Relaxed structures: TeSO4

Films of TeSO4 were cut with (010) or (100) faces. Each has the bulk's composition, and bare surfaces. Indices refer to the conventional cell of the ordered crystal (Ima2). The in-plane lattice was held at the bulk's, and all atoms relaxed.

The (010) surface of TeSO4 (Ima2), 12.3 Å film, relaxed in HSE06 (VASP):
24
Lattice="4.5259 0 0 0 6.547 0 0 0 24.0476" pbc="T T F"
O 0.679 1.637 6.092
Te 2.122 1.637 7.106
O 2.238 3.743 7.39
O 2.238 6.077 7.39
S 1.247 4.91 7.477
O 0.994 1.637 8.849
O 0.809 4.91 8.943
S 1.25 1.637 10.366
O 2.211 0.48 10.615
O 2.211 2.794 10.615
Te 2.198 4.91 10.626
O 0.516 4.91 11.448
O 2.778 4.91 12.6
O 4.474 0.48 13.433
O 4.474 2.794 13.433
Te 4.461 4.91 13.421
S 3.513 1.637 13.682
O 3.072 4.91 15.104
O 3.257 1.637 15.198
S 3.51 4.91 16.571
O 4.501 3.743 16.658
O 4.501 6.077 16.658
Te 4.385 1.637 16.941
O 2.941 1.637 17.956

The (010) surface of TeSO4 (Ima2), 12.3 Å film, relaxed in PBEsol (Quantum ESPRESSO):
24
Lattice="4.3643 0 0 0 6.6173 0 0 0 24.0476" pbc="T T F"
O 0.523 1.654 6.133
Te 2.026 1.654 7.127
O 2.211 3.789 7.389
S 1.188 4.963 7.449
O 2.211 6.136 7.389
O 0.87 1.654 8.929
O 0.706 4.963 8.915
S 1.243 1.654 10.436
O 2.248 0.49 10.62
O 2.248 2.819 10.62
Te 2.167 4.963 10.609
O 0.404 4.963 11.405
O 2.586 4.963 12.643
O 0.066 0.49 13.427
O 0.066 2.819 13.427
Te 4.349 4.963 13.439
S 3.425 1.654 13.611
O 3.052 1.654 15.118
O 2.888 4.963 15.132
S 3.37 4.963 16.599
O 0.029 3.789 16.659
O 0.029 6.136 16.659
Te 4.208 1.654 16.921
O 2.705 1.654 17.915

The (010) surface of TeSO4 (Ima2), 12.3 Å film, relaxed in r2SCAN (VASP):
24
Lattice="4.4433 0 0 0 6.5726 0 0 0 24.0476" pbc="T T F"
O 0.672 1.643 6.135
Te 2.117 1.643 7.172
O 2.235 3.759 7.448
O 2.235 6.1 7.448
S 1.221 4.929 7.487
O 0.918 1.643 8.907
O 0.722 4.929 8.943
S 1.214 1.643 10.427
Te 2.173 4.929 10.622
O 2.2 0.482 10.655
O 2.2 2.804 10.655
O 0.465 4.929 11.436
O 2.686 4.929 12.611
O 4.421 0.482 13.393
O 4.421 2.804 13.393
Te 4.395 4.929 13.426
S 3.436 1.643 13.62
O 3.14 1.643 15.14
O 2.944 4.929 15.105
O 0.014 3.759 16.6
S 3.442 4.929 16.56
O 0.014 6.1 16.6
Te 4.339 1.643 16.876
O 2.894 1.643 17.913

The (100) surface of TeSO4 (Ima2), 9.9 Å film, relaxed in HSE06 (VASP):
36
Lattice="4.5259 0 0 0 12.3601 0 0 0 21.9489" pbc="T T F"
O 0.333 0.939 6.718
O 2.596 5.241 6.718
S 3.826 1.426 7.612
S 1.563 4.754 7.612
Te 1.851 7.822 7.866
O 0.174 8.596 7.942
O 2.437 9.944 7.942
Te 4.114 10.718 7.866
O 3.137 0.066 8.164
O 0.874 6.114 8.164
O 0.035 1.902 8.907
O 2.298 4.278 8.907
O 2.264 7.864 9.811
O 0.002 10.676 9.811
Te 0.06 1.797 10.974
O 2.806 2.491 10.974
O 0.543 3.689 10.974
Te 2.323 4.383 10.974
O 0.782 6.307 10.974
S 1.179 7.707 10.974
S 3.442 10.834 10.974
O 3.045 12.234 10.974
O 2.264 7.864 12.138
O 0.002 10.676 12.138
O 0.035 1.902 13.042
O 2.298 4.278 13.042
O 3.137 0.066 13.785
O 0.874 6.114 13.785
O 0.174 8.596 14.007
O 2.437 9.944 14.007
Te 1.851 7.822 14.082
Te 4.114 10.718 14.082
S 3.826 1.426 14.337
S 1.563 4.754 14.337
O 0.333 0.939 15.231
O 2.596 5.241 15.231

The (100) surface of TeSO4 (Ima2), 9.9 Å film, relaxed in PBEsol (Quantum ESPRESSO):
36
Lattice="4.3643 0 0 0 12.3309 0 0 0 21.9489" pbc="T T F"
O 0.361 0.781 6.709
O 2.543 5.384 6.709
S 3.722 1.395 7.604
S 1.539 4.771 7.604
Te 1.783 7.806 7.827
Te 3.965 10.691 7.827
O 0.013 8.535 7.912
O 2.195 9.962 7.912
O 2.961 0.097 8.225
O 0.779 6.068 8.225
O 0.16 1.902 8.868
O 2.342 4.263 8.868
O 2.238 7.883 9.811
O 0.056 10.614 9.811
Te 0.122 1.755 10.974
O 2.632 2.439 10.974
O 0.45 3.727 10.974
Te 2.304 4.411 10.974
O 0.72 6.299 10.974
S 1.121 7.721 10.974
S 3.303 10.775 10.974
O 2.902 12.198 10.974
O 2.238 7.883 12.138
O 0.056 10.614 12.138
O 0.16 1.902 13.081
O 2.342 4.263 13.081
O 2.961 0.097 13.724
O 0.779 6.068 13.724
O 0.013 8.535 14.036
O 2.195 9.962 14.036
Te 1.783 7.806 14.122
Te 3.965 10.691 14.122
S 3.722 1.395 14.344
S 1.539 4.771 14.344
O 0.361 0.781 15.24
O 2.543 5.384 15.24

The (100) surface of TeSO4 (Ima2), 9.9 Å film, relaxed in r2SCAN (VASP):
36
Lattice="4.4433 0 0 0 12.2308 0 0 0 21.9489" pbc="T T F"
O 0.275 1.026 6.64
O 2.497 5.089 6.64
S 3.741 1.488 7.618
S 1.52 4.627 7.618
Te 1.823 7.717 7.855
Te 4.045 10.63 7.855
O 0.127 8.486 7.958
O 2.349 9.86 7.958
O 3.044 0.106 8.167
O 0.822 6.009 8.167
O 0.14 1.883 8.899
O 2.362 4.232 8.899
O 2.266 7.763 9.806
O 0.045 10.583 9.806
Te 0.119 1.75 10.974
O 2.764 2.448 10.974
O 0.542 3.668 10.974
Te 2.341 4.365 10.974
O 0.694 6.264 10.974
S 1.149 7.655 10.974
S 3.37 10.691 10.974
O 2.916 12.082 10.974
O 2.266 7.763 12.143
O 0.045 10.583 12.143
O 0.14 1.883 13.05
O 2.362 4.232 13.05
O 3.044 0.106 13.782
O 0.822 6.009 13.782
O 0.127 8.486 13.991
O 2.349 9.86 13.991
Te 1.823 7.717 14.094
Te 4.045 10.63 14.094
S 3.741 1.488 14.331
S 1.52 4.627 14.331
O 0.275 1.026 15.309
O 2.497 5.089 15.309
